Relaxed point defects in TmCuAgIn (F-43m)

Each is one defect in a periodic cell, named by the atoms that it adds and removes. Nearby atoms may have rearranged, and its site needn't be the most stable one. Unless it was free, the lattice is the bulk crystal's, which may come from another functional.

One Cu vacancy (Ag12Cu11In12Tm12), relaxed in r2SCAN:
47
Lattice="0 6.7107 -6.7107 0 -6.7107 -6.7107 -10.0661 0 10.0661" pbc="T T T"
Tm -0.003 -3.35 -10.061
In -0.028 -0.026 -10.043
Ag -1.7 -1.68 -8.394
Cu -1.68 1.686 -8.384
In -0.035 -3.336 -6.737
In -3.355 0.004 -6.711
Tm -0.005 -0.011 -6.716
Ag -1.678 -5.042 -5.032
Ag -5.01 -1.68 -5.028
Cu -1.705 -1.672 -5.028
Cu -5.03 1.686 -5.037
Ag -1.682 1.68 -5.034
Cu -1.675 5.028 -5.043
Tm -6.708 -3.35 -3.361
In -6.683 -0.026 -3.379
In 0 0.009 -3.36
In -3.372 3.358 -3.366
In -3.338 -3.352 -3.345
Tm -10.03 0.04 -3.319
Tm -3.346 -0.004 -3.343
Tm -6.743 3.318 -3.31
Ag -5.029 -5.031 -1.677
Ag -8.388 -1.671 -1.678
Cu -5.036 -1.683 -1.667
Ag -1.616 -1.682 -1.672
Ag -5.033 1.668 -1.679
Cu -1.686 1.669 -1.687
Cu -5.006 5.039 -1.683
In -6.718 -3.363 -0.011
Tm -3.355 -3.344 0
Tm -6.747 0.04 -0.036
In -3.355 -0.016 0
Tm -10.033 3.318 -0.045
Tm -3.355 3.341 0
In -6.676 3.375 0.026
Tm -6.706 6.7 0.006
Ag -8.381 -5.031 1.68
Cu -8.339 -1.682 1.677
Ag -5.095 -1.682 1.672
Ag -8.396 1.68 1.675
Cu -5.024 1.669 1.687
Cu -8.438 5.029 1.678
Tm -3.365 -0.004 3.343
In -6.711 0.009 3.36
In -10.059 3.348 3.366
Ag -8.388 -1.679 5.033
Cu -8.388 1.673 5.033
